Relaxed structures from a DFT study of an α-In2Se3-type monolayer of Ga2S3; at -4% biaxial strain

They can include metastable forms, forms that only their symmetry keeps from distorting, and reference structures, such as a clean host or a free molecule. Many lattices were held, and may come from another functional.

A free-standing sheet (2 Ga and 3 S atoms), relaxed in r2SCAN+rVV10:
5
Lattice="2.9871 -1.7246 0 2.9871 1.7246 0 0 0 20" pbc="T T F"
S 4.779 0 7.128
Ga 0.797 0 8.297
S 2.788 0 10
Ga 4.779 0 11.703
S 0.797 0 12.872

A free-standing sheet (2 Ga and 3 S atoms), relaxed in r2SCAN+rVV10:
5
Lattice="2.9871 -1.7246 0 2.9871 1.7246 0 0 0 20" pbc="T T F"
S 5.952 0 6.935
Ga 1.968 0 8.049
S 1.996 0 10.232
Ga 4.004 0 11.8
S 0.02 0 12.984

A free-standing sheet (2 Ga and 3 S atoms), relaxed in r2SCAN+rVV10:
5
Lattice="2.9871 -1.7246 0 2.9871 1.7246 0 0 0 20" pbc="T T F"
S 2.39 0 6.977
Ga 4.381 0 8.09
S 4.381 0 10.272
Ga 2.39 0 11.841
S 0.398 0 13.024

A free-standing sheet (2 Ga and 3 S atoms), relaxed in r2SCAN+rVV10:
5
Lattice="2.9871 -1.7246 0 2.9871 1.7246 0 0 0 20" pbc="T T F"
S 4.897 0.018 7.079
Ga 0.909 -0.027 8.241
S 2.434 0.204 10
Ga 4.859 -0.084 11.759
S 0.84 -0.111 12.921

A free-standing sheet (2 Ga and 3 S atoms), relaxed in r2SCAN+rVV10 while held at one point of the path of reversal:
5
Lattice="2.9871 -1.7246 0 2.9871 1.7246 0 0 0 20" pbc="T T F"
S 4.903 0.013 7.081
Ga 0.92 -0.041 8.25
S 2.486 0.278 9.996
Ga 4.816 -0.115 11.772
S 0.815 -0.134 12.927

A free-standing sheet (2 Ga and 3 S atoms), relaxed in r2SCAN:
5
Lattice="2.9995 -1.7318 0 2.9995 1.7318 0 0 0 20" pbc="T T F"
S 4.799 0 7.129
Ga 0.8 0 8.293
S 2.8 0 10
Ga 4.799 0 11.707
S 0.8 0 12.871

A free-standing sheet (2 Ga and 3 S atoms), relaxed in r2SCAN:
5
Lattice="2.9995 -1.7318 0 2.9995 1.7318 0 0 0 20" pbc="T T F"
S 0.001 0 6.939
Ga 2 0 8.047
S 2 0 10.232
Ga 3.999 0 11.802
S 5.998 0 12.981

A free-standing sheet (2 Ga and 3 S atoms), relaxed in r2SCAN:
5
Lattice="2.9995 -1.7318 0 2.9995 1.7318 0 0 0 20" pbc="T T F"
S 2.4 0 6.98
Ga 4.399 0 8.087
S 4.399 0 10.272
Ga 2.4 0 11.843
S 0.4 0 13.02

A free-standing sheet (2 Ga and 3 S atoms), relaxed in r2SCAN:
5
Lattice="2.9995 -1.7318 0 2.9995 1.7318 0 0 0 20" pbc="T T F"
S 4.953 0.064 7.069
Ga 0.945 0.021 8.222
S 2.425 0.216 10
Ga 4.853 -0.136 11.778
S 0.822 -0.165 12.931

A free-standing sheet (2 Ga and 3 S atoms), relaxed in r2SCAN while held at one point of the path of reversal:
5
Lattice="2.9995 -1.7318 0 2.9995 1.7318 0 0 0 20" pbc="T T F"
S 4.961 0.059 7.07
Ga 0.957 0.004 8.23
S 2.474 0.298 9.993
Ga 4.809 -0.171 11.794
S 0.796 -0.19 12.939

A free-standing sheet (2 Ga and 3 S atoms), relaxed in r2SCAN:
5
Lattice="2.9995 -1.7318 0 2.9995 1.7318 0 0 0 20" pbc="T T F"
S 4.399 0.693 6.979
Ga 3.399 -1.039 8.158
S 2.4 0.693 9.727
Ga 2.4 0.693 11.913
S 4.399 0.693 13.021

A free-standing sheet (2 Ga and 3 S atoms), relaxed in PBEsol:
5
Lattice="2.9819 -1.7216 0 2.9819 1.7216 0 0 0 20" pbc="T T F"
S 4.771 0 7.128
Ga 0.795 0 8.307
S 2.783 0 10
Ga 4.771 0 11.693
S 0.795 0 12.872

A free-standing sheet (2 Ga and 3 S atoms), relaxed in PBEsol:
5
Lattice="2.9819 -1.7216 0 2.9819 1.7216 0 0 0 20" pbc="T T F"
S 0.001 0 6.976
Ga 1.989 0 8.103
S 1.988 -0.001 10.291
Ga 3.975 0 11.842
S 5.963 0 13.036

A free-standing sheet (2 Ga and 3 S atoms), relaxed in PBEsol:
5
Lattice="2.9819 -1.7216 0 2.9819 1.7216 0 0 0 20" pbc="T T F"
S 4.964 0 7.076
Ga 0.973 0 8.235
S 2.385 0 10.038
Ga 4.81 0 11.733
S 0.783 0 12.918

A free-standing sheet (2 Ga and 3 S atoms), relaxed in PBEsol:
5
Lattice="2.9819 -1.7216 0 2.9819 1.7216 0 0 0 20" pbc="T T F"
S 2.386 0 6.972
Ga 4.373 0 8.097
S 4.373 0 10.284
Ga 2.386 0 11.837
S 0.398 0 13.028

A free-standing sheet (2 Ga and 3 S atoms), relaxed in PBEsol:
5
Lattice="2.9819 -1.7216 0 2.9819 1.7216 0 0 0 20" pbc="T T F"
S 4.862 -0.011 7.09
Ga 0.882 -0.054 8.265
S 2.46 0.187 10
Ga 4.861 -0.048 11.735
S 0.851 -0.073 12.91

A free-standing sheet (2 Ga and 3 S atoms), relaxed in PBEsol while held at one point of the path of reversal:
5
Lattice="2.9819 -1.7216 0 2.9819 1.7216 0 0 0 20" pbc="T T F"
S 4.862 -0.014 7.095
Ga 0.882 -0.059 8.27
S 2.463 0.195 10.004
Ga 4.859 -0.048 11.741
S 0.849 -0.074 12.915

A free-standing sheet (2 Ga and 3 S atoms), relaxed in LDA:
5
Lattice="2.9553 -1.7062 0 2.9553 1.7062 0 0 0 20" pbc="T T F"
S 4.728 0 7.146
Ga 0.788 0 8.321
S 2.758 0 10
Ga 4.728 0 11.679
S 0.788 0 12.854

A free-standing sheet (2 Ga and 3 S atoms), relaxed in LDA:
5
Lattice="2.9553 -1.7062 0 2.9553 1.7062 0 0 0 20" pbc="T T F"
S 0 0.001 6.993
Ga 1.971 0.001 8.114
S 1.97 -0.001 10.29
Ga 3.94 0 11.828
S 5.91 0 13.019

A free-standing sheet (2 Ga and 3 S atoms), relaxed in LDA:
5
Lattice="2.9553 -1.7062 0 2.9553 1.7062 0 0 0 20" pbc="T T F"
S 4.89 0 7.101
Ga 0.937 0 8.258
S 2.382 0 10.03
Ga 4.786 0 11.715
S 0.797 0 12.896

A free-standing sheet (2 Ga and 3 S atoms), relaxed in LDA:
5
Lattice="2.9553 -1.7062 0 2.9553 1.7062 0 0 0 20" pbc="T T F"
S 2.364 0 6.989
Ga 4.334 0 8.109
S 4.334 0 10.282
Ga 2.364 0 11.823
S 0.394 0 13.011

A free-standing sheet (2 Ga and 3 S atoms), relaxed in LDA:
5
Lattice="2.9553 -1.7062 0 2.9553 1.7062 0 0 0 20" pbc="T T F"
S 4.81 -0.021 7.111
Ga 0.867 -0.062 8.282
S 2.446 0.18 10
Ga 4.821 -0.037 11.718
S 0.847 -0.06 12.889

A free-standing sheet (2 Ga and 3 S atoms), relaxed in LDA while held at one point of the path of reversal:
5
Lattice="2.9553 -1.7062 0 2.9553 1.7062 0 0 0 20" pbc="T T F"
S 4.809 -0.025 7.115
Ga 0.866 -0.068 8.287
S 2.449 0.189 10.004
Ga 4.82 -0.036 11.724
S 0.847 -0.06 12.894
